Relaxed structures: I4/mmm Ba2SnO4(001) on P4/nmm CaHI(001)

5 cells of Ba2SnO4(001) on 5 of CaHI(001), with [210] along [120]; the film is strained by −3.2% and −3.2% in the plane and +2.6% along its normal. The learned potential PET-MAD placed the film on the substrate, for up to three pairs of terminations. DFT then relaxed up to 6 Å on each side of the interface, with the rest of the substrate held and the rest of the film rigid, and the same atoms of each slab alone.

The interface (30 Ba, 30 Ca, 30 H, 30 I, 60 O and 15 Sn atoms), relaxed in r2SCAN+rVV10:
195
Lattice="4.0116 8.0232 0 -8.0232 4.0116 0 0 0 57.6" pbc="T T F"
I -6.014 4.011 6.616
I -2.003 4.011 6.616
I -6.014 8.022 6.616
I -2.003 8.022 6.616
I 2.009 8.022 6.616
Ca -4.01 2.004 8.208
Ca 0.002 2.004 8.208
Ca -4.01 6.016 8.208
Ca 0.002 6.016 8.208
Ca -4.01 10.027 8.208
H -2.008 2.005 9.421
H -8.021 4.011 9.421
H -4.01 4.011 9.421
H 0.002 4.011 9.421
H -6.019 6.017 9.421
H -2.008 6.017 9.421
H 2.004 6.017 9.421
H -4.01 8.023 9.421
H 0.002 8.023 9.421
H -2.008 10.028 9.421
Ca -6.017 4.012 10.633
Ca -2.006 4.012 10.633
Ca 2.006 4.012 10.633
Ca -2.006 8.023 10.633
Ca 2.006 8.023 10.633
I -4.012 2.006 12.205
I 0 2.006 12.205
I -4.012 6.017 12.205
I 0 6.017 12.205
I -4.012 10.029 12.205
I -6.017 4.012 15.39
I -2.006 4.012 15.39
I 2.006 4.012 15.39
I -2.006 8.023 15.39
I 2.006 8.023 15.39
Ca -4.012 2.006 16.962
Ca 0 2.006 16.962
Ca -4.012 6.017 16.962
Ca 0 6.017 16.962
Ca -4.012 10.029 16.962
H 0 0 18.176
H -2.006 2.006 18.176
H -4.012 4.012 18.176
H 0 4.012 18.176
H -6.017 6.017 18.176
H -2.006 6.017 18.176
H 2.006 6.017 18.176
H -4.012 8.023 18.176
H 0 8.023 18.176
H -2.006 10.029 18.176
Ca -6.017 4.012 19.391
Ca -2.006 4.012 19.391
Ca 2.006 4.012 19.391
Ca -2.006 8.023 19.391
Ca 2.006 8.023 19.391
I -4.012 2.006 20.963
I 0 2.006 20.963
I -4.012 6.017 20.963
I 0 6.017 20.963
I -4.012 10.029 20.963
I -6.017 4.012 24.147
I -2.006 4.012 24.147
I 2.006 4.012 24.147
I -2.006 8.023 24.147
I 2.006 8.023 24.147
Ca -4.009 2.011 25.725
Ca -0.004 2.007 25.722
Ca -4.007 6.013 25.724
Ca -0.003 6.014 25.722
Ca -4.011 10.031 25.728
H 0 0.008 26.935
H -2.006 2.01 26.936
H -4.008 4.012 26.938
H -0.006 4.01 26.935
H -6.019 6.015 26.932
H -2.004 6.013 26.938
H 1.999 6.019 26.931
H -4.01 8.017 26.93
H 0.001 8.024 26.933
H -1.999 10.031 26.934
Ca -6.007 4.019 28.147
Ca 1.996 4.002 28.13
Ca -1.995 8.017 28.138
Ca 1.998 8.037 28.143
Ca -2.007 4.008 28.177
I -4.008 6.038 29.739
I 0.017 6.012 29.738
I -4.02 10.024 29.66
I 0.003 1.997 29.755
I -0.011 10.029 29.759
O -1.709 4.13 33.183
O -7.314 4.925 33.198
O 1.51 6.543 33.196
O -4.113 7.349 33.2
O -0.913 9.745 33.205
Ba -2.103 1.322 33.263
Ba 1.104 3.735 33.259
Ba -4.514 4.526 33.272
Ba -1.312 6.941 33.27
Ba -3.709 10.15 33.305
O -0.499 2.529 35.262
O -3.307 2.924 35.271
O -6.115 3.33 35.296
Sn -1.705 4.131 35.269
Sn -7.32 4.935 35.278
O -0.103 5.336 35.264
O -2.911 5.733 35.271
O -5.717 6.138 35.273
Sn 1.503 6.54 35.276
Sn -4.114 7.34 35.279
O 3.107 7.746 35.287
O 0.3 8.142 35.275
O -2.508 8.542 35.295
O -5.319 8.945 35.286
Sn -0.902 9.746 35.283
Ba -2.106 1.325 37.296
Ba 1.101 3.731 37.295
Ba -4.512 4.533 37.298
Ba -1.304 6.937 37.297
Ba -3.712 10.149 37.302
O -1.703 4.131 37.378
O -7.323 4.942 37.386
O 1.498 6.538 37.385
O -4.115 7.335 37.387
O -0.896 9.747 37.389
O -2.108 1.321 39.969
O 1.101 3.728 39.969
O -4.515 4.531 39.969
O -1.305 6.938 39.969
O -3.712 10.147 39.969
Ba -1.705 4.132 40.063
Ba -7.321 4.934 40.063
Ba 1.504 6.539 40.063
Ba -4.112 7.341 40.063
Ba -0.903 9.748 40.063
Sn -2.108 1.322 42.081
O -0.504 2.526 42.082
O -3.31 2.928 42.08
O -6.12 3.328 42.082
Sn 1.102 3.729 42.081
Sn -4.515 4.531 42.081
O -0.101 5.335 42.08
O -2.911 5.735 42.082
O -5.717 6.137 42.08
Sn -1.305 6.938 42.081
O 3.108 7.742 42.08
O 0.299 8.142 42.082
O -2.508 8.544 42.08
O -5.317 8.944 42.082
Sn -3.712 10.147 42.081
Ba -1.705 4.132 44.098
Ba -7.322 4.934 44.098
Ba 1.504 6.539 44.098
Ba -4.112 7.341 44.098
Ba -0.903 9.748 44.098
O -2.108 1.321 44.195
O 1.101 3.728 44.195
O -4.515 4.531 44.195
O -1.306 6.938 44.195
O -3.713 10.147 44.195
O -1.706 4.133 46.769
O -7.322 4.935 46.769
O 1.504 6.54 46.769
O -4.113 7.342 46.769
O -0.903 9.749 46.769
Ba -2.108 1.324 46.866
Ba 1.101 3.731 46.866
Ba -4.515 4.533 46.866
Ba -1.306 6.94 46.866
Ba -3.713 10.149 46.866
O -0.503 2.526 48.878
O -3.31 2.928 48.88
O -6.119 3.328 48.878
Sn -1.706 4.131 48.88
Sn -7.322 4.933 48.88
O -0.101 5.335 48.88
O -2.91 5.735 48.878
O -5.717 6.137 48.88
Sn 1.504 6.538 48.88
Sn -4.113 7.34 48.88
O 3.108 7.742 48.88
O 0.3 8.142 48.878
O -2.508 8.544 48.88
O -5.317 8.945 48.878
Sn -0.903 9.747 48.88
Ba -2.104 1.323 50.899
Ba 1.105 3.73 50.899
Ba -4.511 4.532 50.899
Ba -1.302 6.939 50.899
Ba -3.709 10.148 50.899
O -1.706 4.13 50.956
O -7.322 4.932 50.956
O 1.503 6.536 50.956
O -4.113 7.339 50.956
O -0.904 9.746 50.956

The strained slab of I4/mmm Ba2SnO4(001) alone (30 Ba, 60 O and 15 Sn atoms), relaxed in r2SCAN+rVV10:
105
Lattice="4.0116 8.0232 0 -8.0232 4.0116 0 0 0 32" pbc="T T F"
O -1.706 4.134 7.12
O -7.321 4.934 7.12
O 1.502 6.539 7.12
O -4.113 7.342 7.12
O -0.904 9.75 7.12
Ba -2.106 1.326 7.191
Ba 1.103 3.734 7.191
Ba -4.513 4.536 7.191
Ba -1.304 6.941 7.191
Ba -3.71 10.151 7.191
O -0.502 2.529 9.197
O -3.31 2.93 9.198
O -6.118 3.331 9.2
Sn -1.706 4.133 9.197
Sn -7.322 4.936 9.197
O -0.101 5.337 9.199
O -2.909 5.738 9.2
O -5.717 6.139 9.199
Sn 1.504 6.54 9.197
Sn -4.113 7.343 9.197
O 3.108 7.744 9.198
O 0.3 8.145 9.198
O -2.508 8.546 9.199
O -5.316 8.947 9.199
Sn -0.903 9.75 9.197
Ba -2.107 1.326 11.217
Ba 1.102 3.733 11.217
Ba -4.514 4.535 11.217
Ba -1.305 6.942 11.217
Ba -3.712 10.151 11.217
O -1.706 4.133 11.306
O -7.323 4.936 11.306
O 1.504 6.541 11.306
O -4.113 7.343 11.306
O -0.903 9.749 11.306
O -2.108 1.323 13.888
O 1.101 3.731 13.888
O -4.516 4.533 13.888
O -1.306 6.94 13.888
O -3.713 10.149 13.888
Ba -1.706 4.134 13.982
Ba -7.322 4.936 13.982
Ba 1.504 6.541 13.982
Ba -4.113 7.344 13.982
Ba -0.904 9.75 13.982
Sn -2.108 1.324 16
O -0.504 2.528 16.001
O -3.311 2.93 15.999
O -6.12 3.33 16.001
Sn 1.101 3.731 16
Sn -4.515 4.533 16
O -0.102 5.337 15.999
O -2.911 5.737 16.001
O -5.718 6.139 15.999
Sn -1.306 6.94 16
O 3.108 7.744 15.999
O 0.298 8.144 16.001
O -2.508 8.546 15.999
O -5.318 8.946 16.001
Sn -3.713 10.15 16
Ba -1.706 4.134 18.017
Ba -7.322 4.936 18.017
Ba 1.503 6.541 18.017
Ba -4.113 7.343 18.017
Ba -0.904 9.75 18.017
O -2.109 1.324 18.113
O 1.101 3.731 18.113
O -4.516 4.533 18.113
O -1.306 6.94 18.113
O -3.713 10.149 18.113
O -1.706 4.135 20.688
O -7.323 4.937 20.688
O 1.503 6.542 20.688
O -4.113 7.344 20.688
O -0.904 9.751 20.688
Ba -2.109 1.326 20.785
Ba 1.1 3.733 20.785
Ba -4.516 4.535 20.785
Ba -1.306 6.942 20.785
Ba -3.713 10.151 20.785
O -0.503 2.528 22.797
O -3.311 2.93 22.799
O -6.12 3.331 22.797
Sn -1.706 4.133 22.799
Sn -7.323 4.936 22.799
O -0.102 5.337 22.799
O -2.91 5.738 22.797
O -5.718 6.139 22.799
Sn 1.503 6.54 22.799
Sn -4.113 7.343 22.799
O 3.107 7.744 22.799
O 0.299 8.145 22.797
O -2.509 8.546 22.799
O -5.317 8.947 22.797
Sn -0.904 9.749 22.799
Ba -2.105 1.325 24.818
Ba 1.105 3.732 24.818
Ba -4.512 4.534 24.818
Ba -1.302 6.941 24.818
Ba -3.709 10.151 24.818
O -1.707 4.132 24.875
O -7.323 4.934 24.875
O 1.503 6.539 24.875
O -4.114 7.341 24.875
O -0.904 9.748 24.875
